Hexagonal Sb2GaP3 from first principles

The formula and the starting structure were drawn at random, so another structure may well be more stable.

Structure relaxed by PBE in the program VASP. Relaxed separately: the machine-learned potential MACE-MPA-0.

Computing times, on virtual CPUs of a shared server
Method | k-points | One run
PBE (VASP) | 10×10×5 | 2.3 min on 1 CPU
TPSS (VASP) | 10×10×5 | 36 min on 1 CPU
MACE-MPA-0 | n/a | under 1 s on 1 CPU
One run is the wall time to compute the 6-atom cell from scratch, at fixed geometry with those k-points, plus any analysis of its bands, orbitals and charges, which differs between methods.

A machine-learned potential finds that this structure, once disturbed, distorts and gains at least 148 meV per atom. The density of states is a broadened average over interpolated bands, and can be 20% or more from the value at the Fermi level itself. The formation energy's elemental references include orthorhombic P.

{"space_group": "P-6m2 (No. 187)", "abc_angstrom": [4.557, 4.557, 8.579], "angles": [90, 90, 120], "sites": [["P", "2i", 0.6667, 0.3333, 0.1977], ["P", "1d", 0.3333, 0.6667, 0.5], ["Ga", "1f", 0.6667, 0.3333, 0.5], ["Sb", "2h", 0.3333, 0.6667, 0.1821]]}

Formation energy (eV/atom): PBE gives 0.213, MACE-MPA-0 gives 0.202
Volume per atom (Å³): PBE gives 25.71, MACE-MPA-0 gives 25.79
Density of states at E_F (states/eV per atom): PBE gives 0.37

It has no band gap in PBE.

At 0 K, MACE-MPA-0 finds it unstable against strain. In PBE it is unstable against its elements.